Relaxed structures: amorphous Zr65Ti21La14 oxide

A learned potential made each cell by melting and quenching, and DFT then relaxed it at 0 K.

A cell of the glass, with its volume free (La4O64Ti7Zr22), relaxed in r2SCAN+rVV10:
97
Lattice="10.5281 0 0 0 10.5281 0 0 0 10.5281" pbc="T T T"
O 5.491 10.186 0
O 5.483 2.729 0.109
O 6.642 7.659 0.069
O 0.294 8.333 0.187
O 8.219 3.756 0.304
O 2.673 5.177 0.445
O 3.033 0.194 0.627
O 0.487 3.355 0.605
Zr 2.005 7.091 0.584
Zr 7.43 9.527 0.584
O 5.366 5.366 0.804
O 4.024 7.966 0.881
O 10.419 0.458 1.038
Ti 5.587 7.007 1.372
La 2.68 2.628 1.465
Zr 6.905 2.315 1.597
O 0.344 6.21 1.66
Zr 9.957 4.281 2.083
O 8.37 5.783 2.13
O 1.997 8.757 2.183
O 8.769 8.83 2.212
Zr 4.143 9.936 2.171
O 7.562 0.44 2.347
O 5.095 1.297 2.341
O 6.028 8.936 2.267
O 8.944 2.518 2.472
Ti 9.533 7.196 2.602
Zr 9.522 0.627 2.83
O 1.189 3.933 3.106
O 6.466 3.465 3.185
O 5.889 6.515 3.221
O 2.903 0.863 3.309
O 3.816 3.768 3.265
O 2.823 6.478 3.661
Zr 7.382 5.085 3.936
Ti 2.062 8.224 3.868
O 0.239 7.566 3.989
O 3.92 8.883 4.011
Zr 7.181 9.016 3.952
O 0.208 1.525 4.225
Zr 4.543 2.078 4.199
O 9.44 4.878 4.174
Ti 2.457 4.556 4.283
O 8.292 7.236 4.277
O 5.998 0.093 4.733
O 8.69 10.26 4.718
Zr 4.63 6.771 4.847
Ti 1.847 0.996 4.883
O 1.314 9.68 5.002
O 2.529 2.835 5.221
O 7.954 3.151 5.588
O 1.016 5.387 5.647
O 6.194 5.503 5.58
O 6.072 8.206 5.6
Zr 9.789 6.61 5.692
O 5.665 2.448 5.754
O 3.619 5.247 5.759
O 3.619 0.749 5.871
Zr 7.392 1.158 5.927
La 10.291 3.337 6.038
O 3.397 7.84 6.226
Zr 4.723 9.647 6.318
Zr 10.329 9.883 6.473
O 1.17 1.147 6.681
O 8.627 5.452 6.832
O 9.168 0.977 6.931
Zr 6.431 3.945 6.881
O 8.958 8.316 6.858
O 0.705 7.6 6.984
Zr 2.367 6.256 7.123
O 6.328 0.182 7.362
O 1.806 3.878 7.588
Zr 2.75 2.041 7.752
O 4.81 3.024 8.026
La 7.027 7.458 8.054
O 7.404 2.608 8.197
O 4.984 8.568 8.183
O 3.936 0.399 8.529
O 3.778 5.891 8.501
O 0.2 9.823 8.463
O 9.886 3.77 8.611
O 6.497 5.092 8.672
Zr 10.164 7.825 8.887
Zr 5.835 1.43 9.093
O 1.125 6.284 9.18
O 1.337 1.449 9.264
La 9.436 1.528 9.26
Ti 8.301 4.604 9.257
O 8.844 6.308 9.43
O 8.429 9.055 9.448
Zr 1.268 4.269 9.518
O 2.461 8.586 9.546
Ti 4.146 9.333 9.558
O 3.014 3.123 9.697
Zr 4.566 4.541 9.698
Zr 1.278 10.195 10.305
O 7.496 1.017 10.387

A cell of the glass, with its volume free (La6O67Ti7Zr22), relaxed in r2SCAN+rVV10:
102
Lattice="10.9742 0 0 0 10.9742 0 0 0 10.9742" pbc="T T T"
Zr 6.267 4.514 0.035
O 1.351 3.035 0.204
O 7.858 9.478 0.231
O 3.753 9.27 0.264
Ti 1.173 7.135 0.506
O 2.928 6.465 0.766
O 3.961 0.741 0.885
O 10.091 1.8 1.047
O 4.487 3.953 0.994
Zr 8.851 0.113 1.073
Zr 3.008 2.56 1.113
O 1.253 8.805 1.303
Ti 2.367 10.311 1.275
La 9.893 4.087 1.639
O 6.122 5.797 1.604
O 0.202 6.145 1.626
O 8.297 7.118 1.644
La 5.682 9.572 1.641
O 7.117 0.52 2.055
O 1.856 0.925 2.284
Zr 4.147 5.448 2.422
O 4.51 7.479 2.624
O 9.752 10.245 2.58
O 3.32 9.817 2.774
O 2.841 3.612 2.875
La 9.903 7.957 3.083
Ti 7.07 6.106 3.165
O 8.532 5.059 3.429
O 8.821 2.279 3.461
La 10.809 1.111 3.762
O 10.96 3.745 3.822
O 7.263 7.79 3.869
Zr 3.112 8.135 3.93
O 5.609 10.374 3.869
Zr 7.168 1.23 3.973
O 5.632 5.081 3.978
O 1.062 8.008 4.087
La 3.578 0.714 4.189
O 2.937 5.933 4.198
O 5.351 2.197 4.285
Zr 1.817 4.044 4.652
Zr 9.312 3.966 5.227
Zr 6.604 9.199 5.206
O 7.852 10.778 5.171
O 1.858 2.017 5.321
O 2.719 9.771 5.34
O 7.43 3.118 5.423
O 4.6 7.887 5.364
O 9.645 8.451 5.457
O 0.265 10.67 5.523
Ti 5.696 3.574 5.555
O 3.636 3.934 5.789
O 9.033 5.897 5.888
Zr 0.673 8.739 5.935
O 10.134 2.096 6.018
O 0.828 4.915 6.198
Zr 3.903 6.012 6.193
O 5.772 5.287 6.57
O 2.304 7.377 6.559
O 5.449 10.043 6.678
Ti 9.018 7.386 6.85
O 7.171 7.886 6.894
Zr 1.217 0.786 6.983
Zr 3.705 9.086 7.024
O 5.32 2.657 7.189
O 9.081 3.862 7.39
O 10.866 7.527 7.532
O 3.209 0.705 7.65
Ti 9.356 1.995 7.697
O 1.431 9.724 7.728
Zr 3.285 3.011 7.818
Zr 1.132 5.928 7.941
O 4.516 7.236 7.885
O 7.751 1.201 7.999
O 2.987 5.047 7.987
O 10.593 0.621 8.281
O 1.385 2.473 8.294
Zr 6.369 6.232 8.275
O 9.107 9.04 8.446
O 8.478 6.389 8.616
La 6.943 9.792 8.568
O 6.894 4.289 8.937
O 4.181 9.368 8.946
Zr 6.297 2.213 9.026
Ti 9.123 4.606 9.124
Zr 10.878 9.331 9.179
O 10.834 5.158 9.296
O 9.572 2.735 9.524
O 1.903 7.363 9.541
O 4.125 2.42 9.577
Zr 3.783 0.214 9.744
O 5.807 0.374 9.777
O 6.497 7.741 9.833
O 5.022 5.725 9.881
Zr 3.901 7.461 10.004
Zr 0.218 1.611 10.222
O 1.815 0.181 10.437
O 10.241 10.694 10.548
O 10.438 7.837 10.551
Zr 8.419 7.477 10.697
O 6.839 2.64 10.919
O 8.398 5.138 10.901

A cell of the glass, with its volume free (La4O64Ti7Zr22), relaxed in r2SCAN+rVV10:
97
Lattice="10.7785 0 0 0 10.7785 0 0 0 10.7785" pbc="T T T"
O 2.436 6.765 0.058
Zr 8.563 2.594 0.176
O 1.674 4.167 0.167
Ti 8.755 6.103 0.19
O 9.933 9.118 0.278
O 7.686 4.653 0.448
O 10.553 6.258 0.386
O 5.342 7.332 0.369
Zr 5.771 9.305 0.617
O 10.178 1.65 0.794
Zr 3.792 3.443 0.791
O 2.378 1.652 0.851
O 3.755 9.944 1.019
O 7.647 10.338 1.175
O 8.099 7.308 1.351
Zr 0.853 2.741 1.522
O 5.406 4.161 1.645
O 4.67 1.692 1.741
O 0.877 8.21 2.118
O 7.902 2.34 2.285
Zr 9.672 8.552 2.299
O 2.671 3.98 2.434
O 10.181 4.11 2.38
La 1.242 5.991 2.415
La 6.159 6.194 2.374
O 5.501 9.032 2.673
O 10.171 10.455 2.973
Zr 4.16 10.754 3.087
Zr 5.864 2.808 3.16
Zr 8.291 0.455 3.43
O 1.237 2.243 3.428
O 9.802 6.798 3.513
O 6.243 0.639 3.558
O 7.436 4.573 3.577
O 8.113 9.06 3.601
Ti 8.991 3.584 3.667
O 2.319 10.4 3.665
O 4.658 4.28 4.115
O 9.433 1.888 4.349
Zr 0.744 0.544 4.418
O 4.213 1.766 4.367
Zr 2.796 3.333 4.515
O 5.939 6.942 4.526
O 1.685 5.175 4.644
Zr 6.435 8.815 4.682
O 6.634 2.734 5.146
O 4.724 9.985 5.074
Ti 9.596 6.399 5.244
O 9.553 4.543 5.378
O 7.647 10.708 5.511
Zr 5.843 1.022 5.762
O 1.771 1.752 5.825
La 5.985 4.942 5.876
O 10.381 10.432 5.92
O 0.28 7.266 5.972
O 8.143 6.982 6.188
O 3.323 4.246 6.445
O 3.245 7.477 6.383
Zr 2.003 5.965 6.463
O 6.03 8.769 6.834
O 2.006 9.927 6.917
Zr 3.947 9.29 7.027
Zr 8.899 0.35 7.289
O 10.162 1.985 7.343
Zr 0.26 8.885 7.328
O 4.549 0.638 7.403
O 7.038 1.255 7.535
Zr 9.639 3.868 7.577
O 7.716 4.308 7.585
Zr 1.398 1.069 7.721
O 0.348 5.198 7.67
O 8.92 9.108 7.811
O 5.331 3.36 7.85
Zr 7.335 7.79 7.978
O 5.751 6.298 8.238
Ti 3.542 3.785 8.326
O 1.997 2.873 8.411
O 2.758 5.571 8.478
O 0.016 10.542 8.537
Ti 5.688 1.533 8.787
O 0.853 7.629 8.794
O 3.996 8.652 8.963
Zr 6.631 4.629 9.263
O 8.144 6.348 9.291
O 2.435 0.135 9.417
O 8.593 0.862 9.553
Zr 4.103 6.799 9.628
O 4.088 2.303 9.739
O 9.69 3.886 9.659
Zr 0.963 5.568 9.651
O 7.147 8.944 9.765
O 6.777 2.665 9.908
O 4.568 4.708 9.979
O 5.439 0.191 10.079
Ti 8.523 10.042 10.379
Ti 3.587 0.673 10.625
La 1.464 8.987 10.716

A cell of the glass, with its volume free (La4O66Ti8Zr22), relaxed in r2SCAN+rVV10:
100
Lattice="10.7782 0 0 0 10.7782 0 0 0 10.7782" pbc="T T T"
O 5.017 4.722 0.094
O 0.482 10.338 0.064
O 9.444 8.271 0.197
O 7.258 3.377 0.342
O 3.934 1.976 0.391
Zr 0.72 8.326 0.431
O 7.298 9.542 0.492
Zr 2.581 0.156 0.609
Zr 0.747 5.062 0.57
Ti 3.677 3.698 0.841
O 4.825 7.929 0.762
La 6.306 0.995 1.008
O 8.825 1.552 1.065
Zr 6.935 5.183 1.372
O 10.546 3.751 1.73
O 2.514 4.902 1.73
O 0.616 6.701 1.736
Ti 10.446 1.989 1.786
O 2.289 9.007 1.772
O 4.192 10.75 1.984
O 1.431 1.104 2.06
Zr 8.395 8.677 2.054
O 8.243 6.63 2.22
O 10.599 9.033 2.393
Zr 4.47 8.801 2.591
O 5.43 5.199 2.669
O 4.027 3.203 2.873
O 7.808 4.142 2.9
O 6.449 8.871 2.972
O 6.28 1.633 3.337
O 3.45 7.277 3.403
Zr 1.316 7.75 3.415
O 8.612 10.175 3.398
O 9.924 1.614 3.483
Zr 3.425 5.168 3.606
Zr 10.601 10.482 3.843
Zr 6.123 3.583 4.003
Zr 8.898 5.614 4.058
La 3.195 1.383 4.162
O 1.636 5.951 4.264
O 10.085 7.325 4.402
O 10.296 4.224 4.598
O 4.465 9.897 4.557
O 7.023 6.019 4.65
O 1.492 9.343 4.684
La 6.839 10.529 4.715
O 1.009 1.028 5.123
O 2.405 3.714 5.137
O 4.721 4.904 5.237
O 7.571 3.527 5.499
La 9.773 2.318 5.788
O 5.038 2.486 5.84
O 9.97 10.002 5.759
Zr 0.725 5.268 5.894
O 7.636 8.291 6.041
Ti 6.562 6.835 6.125
O 4.923 7.616 6.16
O 9.342 5.842 6.291
Ti 4.245 9.296 6.286
O 3.174 0.324 6.544
Ti 3.572 4.074 6.537
Zr 9.62 8.092 6.6
Zr 1.228 10.313 6.603
O 7.684 1.144 6.669
O 0.686 7.14 6.74
Zr 6.48 3.201 7.169
O 2.447 5.396 7.229
O 2.737 8.829 7.242
O 5.539 10.253 7.255
O 0.039 3.937 7.477
O 6.963 5.601 7.547
O 0.169 1.109 7.714
O 2.921 2.659 7.709
O 4.92 4.265 7.981
Ti 7.111 0.31 8.108
O 0.197 9.252 8.122
Zr 9.064 5.208 8.24
Zr 3.978 0.958 8.319
Zr 1.962 7.255 8.338
O 8.14 3.394 8.432
O 9.08 7.22 8.435
O 8.346 9.687 8.417
O 5.87 1.71 8.621
Zr 1.212 2.748 8.813
O 5.9 7.961 8.973
O 3.764 6.755 9.136
Zr 5.505 5.786 9.181
Zr 10.117 0.041 9.285
O 2.25 0.925 9.419
O 8.246 1.085 9.467
Zr 7.807 8.159 9.758
O 0.821 6.613 9.89
O 4.499 10.385 9.923
O 9.835 4.49 10.043
Ti 4.333 8.509 9.962
O 2.42 8.732 9.961
O 10.612 1.999 10.176
Ti 8.754 2.802 10.266
O 2.104 3.829 10.31
O 7.285 6.152 10.274

A cell of the glass, with its volume free (La6O67Ti7Zr22), relaxed in r2SCAN+rVV10:
102
Lattice="10.8803 0 0 0 10.8803 0 0 0 10.8803" pbc="T T T"
O 4.899 8.095 0.302
Zr 7.3 8.12 0.433
La 0.447 8.253 0.36
La 5.851 0.977 0.471
O 7.694 5.95 0.551
O 1.833 6.112 0.585
Zr 9.212 2.218 0.923
O 3.856 10.536 0.893
O 4.346 5.527 1.125
La 2.258 1.535 1.434
O 1.356 3.781 1.533
O 10.514 6.058 1.532
O 6.47 9.622 1.773
O 2.687 8.033 1.911
O 10.768 1.504 1.956
O 6.242 4.176 2.038
Ti 8.809 5.847 2.036
O 7.625 1.549 2.072
O 8.908 3.842 2.191
Zr 4.499 8.996 2.199
O 0.973 9.857 2.29
O 4.511 2.097 2.398
O 8.103 7.551 2.403
O 9.082 10.185 2.425
Zr 1.538 5.386 2.656
Ti 5.042 5.377 2.81
O 5.567 7.131 2.959
Zr 7.386 10.599 3.347
Zr 10.556 0.13 3.417
Zr 7.421 3.316 3.438
Ti 1.794 8.722 3.535
O 3.359 5.071 3.607
O 5.125 10.536 3.659
O 2.601 0.941 3.873
O 0.982 7.134 3.856
Ti 4.419 1.365 3.968
O 8.673 5.68 4.044
O 0.334 4.616 4.14
O 3.472 8.845 4.213
O 6.731 1.535 4.353
O 6.293 4.832 4.533
Zr 7.235 7.181 4.49
O 6.905 9.152 4.718
O 0.115 1.616 4.872
O 0.76 9.818 4.856
O 8.906 0.026 5.019
O 9.293 8.052 5.001
Zr 10.447 6.358 5.232
O 8.573 3.004 5.275
O 4.547 2.463 5.45
O 5.367 7.368 5.614
Zr 5.019 9.354 5.573
Zr 1.767 0.743 5.826
Zr 0.049 3.419 5.905
Ti 7.797 1.346 6.003
La 3.586 4.613 5.984
O 1.934 2.692 6.311
O 3.642 10.814 6.318
O 6.263 0.2 6.447
Zr 7.498 4.589 6.446
O 1.235 5.291 6.411
Zr 9.94 9.426 6.365
O 9.613 5.015 6.514
O 7.585 6.662 6.678
O 0.098 7.668 6.961
O 5.643 5.015 7.151
O 3.372 6.787 7.232
Zr 4.74 1.488 7.297
O 7.034 2.642 7.277
O 0.508 10.717 7.275
O 8.489 0.621 7.647
Zr 5.442 6.894 7.708
O 5.345 9.013 7.712
O 10.426 2.588 7.797
O 8.63 8.818 7.78
O 4.251 3.276 8.046
Zr 1.543 6.514 8.005
Zr 7.061 10.102 8.32
O 2.745 1.189 8.46
O 8.066 4.729 8.563
Zr 8.811 6.82 8.637
Zr 8.634 2.687 8.803
O 5.426 0.549 8.979
Zr 0.48 0.94 9.047
O 2.038 4.683 9.073
Ti 2.952 2.963 9.277
O 10.737 6.213 9.349
O 6.89 7.184 9.294
O 4.46 6.081 9.475
La 3.465 9.886 9.467
O 2.321 7.839 9.633
O 9.617 1.151 10.035
O 1.264 2.491 10.177
O 1.248 10.406 10.225
O 7.134 9.936 10.254
O 7.345 2.531 10.401
La 6.095 4.627 10.417
O 9.125 8.035 10.396
O 9.699 3.716 10.461
Zr 0.623 4.588 10.593
O 3.996 2.683 10.684
Ti 3.558 6.781 10.855

A cell of the glass, with its volume free (La4O64Ti7Zr22), relaxed in r2SCAN+rVV10:
97
Lattice="10.6893 0 0 0 10.6893 0 0 0 10.6893" pbc="T T T"
O 9.427 0.3 0.067
O 7.624 6.174 0.139
Zr 3.335 3.926 0.156
La 10.647 8.849 0.209
O 0.658 6.408 0.386
Zr 5.842 2.123 0.543
Ti 8.928 2.02 0.652
Ti 6.339 7.634 0.678
O 3.763 1.938 0.786
O 7.89 8.95 0.764
O 1.228 0.629 0.85
O 2.281 8.545 0.915
O 6.949 0.567 1.274
O 7.518 3.204 1.264
O 2.971 5.711 1.26
O 5.127 4.089 1.424
O 9.551 5.146 1.534
O 5.298 8.819 1.607
O 1.915 3.472 1.721
Ti 2.302 1.566 1.908
Zr 7.56 5.06 1.959
Zr 0.845 5.374 2.218
O 6.131 6.497 2.24
Ti 8.239 10.341 2.325
Zr 3.482 9.032 2.43
O 9.101 1.394 2.552
O 9.784 9.238 2.604
O 3.414 0.312 2.698
Zr 4.263 5.19 2.984
O 3.817 7.23 3.465
O 0.117 3.778 3.601
O 0.533 6.923 3.612
O 1.722 1.557 3.814
O 7.998 4.427 3.814
O 7.361 9.964 3.81
O 3.819 3.412 3.938
O 2.298 5.275 3.903
O 2.181 9.134 4.141
Zr 9.077 2.736 4.213
O 8.206 7.02 4.164
Ti 1.84 3.388 4.335
Zr 9.804 8.148 4.29
La 5.958 7.802 4.385
O 4.658 9.775 4.386
O 6.756 2.149 4.562
O 5.56 5.247 4.593
Ti 2.881 0.21 4.686
Zr 2.373 7.192 5.045
Zr 6.047 0.315 5.275
O 4.192 1.366 5.317
Zr 5.243 3.283 5.485
O 9.25 1.301 5.605
Zr 7.979 5.428 5.682
O 9.408 9.263 5.949
O 1.528 3.199 6.031
O 9.211 3.936 5.962
O 1.653 0.109 6.193
O 4.055 7.56 6.22
O 1.143 8.243 6.443
O 6.661 9.351 6.374
O 9.506 6.758 6.466
O 1.801 5.872 6.606
O 6.653 4.216 6.731
Zr 10.37 0.178 6.8
O 6.097 1.534 7.026
O 6.82 6.896 6.983
O 3.972 3.369 7.202
O 4.247 10.232 7.183
Zr 8.301 8.332 7.491
Ti 0.408 6.803 7.587
Zr 5.2 8.513 7.624
La 8.245 2.561 7.665
Zr 2.082 4.174 7.723
Zr 2.284 9.506 7.886
O 10.501 1.868 7.971
O 8.578 10.324 8.184
Zr 4.457 1.48 8.25
O 0.338 5.158 8.532
O 0.499 10.133 8.74
O 2.637 0.689 8.794
La 6.065 5.252 8.844
O 8.269 4.573 8.881
O 1.436 7.739 8.914
O 9.535 7.39 8.996
O 3.737 8.553 9.026
O 6.759 8.579 9.071
O 3.248 5.3 9.206
O 2.037 3.061 9.478
Zr 0.82 1.394 9.628
O 5.072 3.168 9.598
O 5.522 0.528 9.712
O 7.638 1.876 9.891
Zr 7.439 10.396 9.935
Zr 9.591 5.473 10.064
Zr 2.881 7.08 10.256
O 5.04 6.839 10.355
O 10.191 2.989 10.569
